Relaxed structures: Rh2Si on BAs(110)

The contact is strained to fit the semiconductor's face, in one or more orientations, and the learned potential PET-MAD chose the terminations. DFT then relaxed each cell, with the semiconductor's middle held.

A periodic cell with two interfaces (As52B50Rh48Si24), relaxed in r2SCAN:
174
Lattice="6.769 0 0 0 9.5728 0 2.2377 -3.197 36.8917" pbc="T T T"
B 1.692 2.393 0
B 5.077 2.393 0
As 0 3.59 0
As 3.385 3.59 0
B 1.692 7.18 0
B 5.077 7.18 0
As 0 8.376 0
As 3.385 8.376 0
B 3.385 0 1.692
B 6.769 0 1.692
As 1.692 1.197 1.692
As 5.077 1.197 1.692
B 3.385 4.786 1.692
B 6.769 4.786 1.692
As 1.692 5.983 1.692
As 5.077 5.983 1.692
B 1.692 2.393 3.385
B 5.077 2.393 3.385
As 3.385 3.59 3.385
As 6.769 3.59 3.385
B 1.692 7.18 3.385
B 5.077 7.18 3.385
As 3.385 8.376 3.385
As 6.769 8.376 3.385
B 3.389 0.013 5.06
B 6.759 0.008 5.065
As 1.685 1.196 5.085
As 5.079 1.208 5.083
B 3.381 4.777 5.069
B 6.772 4.775 5.089
As 1.69 5.983 5.073
As 5.078 5.971 5.082
As 3.377 3.559 6.744
B 1.694 7.228 6.731
As 3.399 8.391 6.731
As 6.753 8.389 6.75
B 1.686 2.373 6.802
B 5.084 2.377 6.808
As 6.77 3.579 6.799
B 5.069 7.185 6.762
B 3.425 -0.01 8.405
B 3.326 4.801 8.355
B 6.78 4.851 8.421
As 1.696 6.042 8.397
B 6.755 -0.01 8.459
As 1.698 1.137 8.499
As 5.015 5.967 8.458
As 5.095 1.248 8.56
As 6.796 8.191 10.004
As 3.033 3.711 10.055
B 1.763 7.09 10.209
As 3.289 8.496 10.169
B 5.357 6.791 10.309
B 2.06 1.937 10.377
As 6.72 4.174 10.38
Rh 5.082 2.576 10.68
Rh 3.231 0.794 11.726
Rh 1.69 5.2 11.653
Rh 5.103 8.348 11.746
Rh 0.943 2.331 12.113
Rh 5.736 5.685 12.143
Si 5.762 0.994 12.198
Si 3.844 4.383 12.273
Si 1.741 7.477 12.36
Rh 7.477 -0.282 13.309
Rh 5.346 3.042 13.433
Rh 3.402 6.387 13.479
Si 7.266 4.296 13.746
Si 2.511 1.169 13.893
Si 5.37 7.561 13.898
Rh 2.723 3.606 14.231
Rh 4.899 0.376 14.307
Rh 7.498 6.652 14.344
Rh 7.311 1.999 15.139
Rh 2.747 -1.1 15.17
Rh 5.163 5.198 15.188
Si 7.277 -0.401 15.781
Si 5.043 2.804 15.812
Si 2.857 6.011 15.821
Rh 3.096 1.464 16.13
Rh 7.665 4.597 16.128
Rh 5.327 7.807 16.167
Rh 5.648 0.842 17.076
Rh 3.436 4.048 17.084
Rh 1.161 7.215 17.096
Si 3.683 -0.517 17.401
Si 1.461 2.655 17.414
Si 5.999 5.827 17.422
Rh 1.419 0.248 18.024
Rh 5.963 3.435 18.035
Rh 3.705 6.624 18.066
Rh 5.952 -1.348 18.838
Rh 3.692 1.835 18.844
Rh 1.444 5.027 18.833
Si 5.951 1.076 19.471
Si 3.72 4.242 19.467
Si 1.472 7.426 19.473
Rh 3.407 -0.767 19.781
Rh 7.922 2.439 19.797
Rh 5.691 5.646 19.806
Rh 7.598 -0.153 20.717
Rh 3.131 6.177 20.749
Rh 5.356 3.049 20.75
Si 2.777 1.197 21.099
Si 7.303 4.399 21.064
Si 5.09 7.598 21.071
Rh 5.006 0.486 21.703
Rh 2.794 3.585 21.741
Rh 7.411 6.801 21.701
Rh 2.976 -1.335 22.544
Rh 7.144 1.969 22.584
Rh 4.971 5.192 22.644
Si 7.602 -0.423 22.983
Si 4.766 2.751 22.989
Si 2.748 5.889 23.142
Rh 5.642 -1.6 23.413
Rh 7.596 4.635 23.447
Rh 2.96 1.309 23.578
Si 3.976 -0.511 24.528
Si 6.088 5.968 24.608
Si 8.016 2.586 24.688
Rh 7.981 7.276 24.748
Rh 3.196 3.926 24.77
Rh 7.351 0.367 25.142
Rh 5.479 2.391 25.165
Rh 3.935 6.79 25.241
Rh 7.331 4.17 26.203
B 4.303 3.53 26.513
As 2.196 5.768 26.513
B 7.607 -1.19 26.579
B 4.01 -0.889 26.68
As 5.535 0.52 26.717
As 5.28 5.301 26.832
As 2.274 0.214 26.883
As 7.339 2.842 28.328
As 7.261 -2.013 28.431
B 2.23 1.584 28.431
As 3.941 2.73 28.391
As 3.942 -1.938 28.493
B 5.669 1.584 28.482
B 2.256 6.444 28.47
B 5.573 6.393 28.534
B 7.311 -0.796 30.128
As 2.227 0.408 30.14
B 3.928 3.965 30.089
B 7.326 3.969 30.083
As 2.244 5.171 30.092
As 5.619 5.151 30.146
B 3.937 -0.753 30.159
As 5.643 0.411 30.158
As 3.931 -1.998 31.817
As 7.319 -2.011 31.809
B 2.23 1.598 31.826
B 5.63 1.604 31.831
As 3.926 2.787 31.805
As 7.32 2.798 31.807
B 2.244 6.366 31.803
B 5.622 6.368 31.822
B 3.93 -0.804 33.507
B 7.314 -0.804 33.507
As 2.238 0.393 33.507
As 5.622 0.393 33.507
B 3.93 3.983 33.507
B 7.314 3.983 33.507
As 2.238 5.179 33.507
As 5.622 5.179 33.507
As 3.93 -2 35.199
As 7.314 -2 35.199
B 2.238 1.589 35.199
B 5.622 1.589 35.199
As 3.93 2.786 35.199
As 7.314 2.786 35.199
B 2.238 6.376 35.199
B 5.622 6.376 35.199
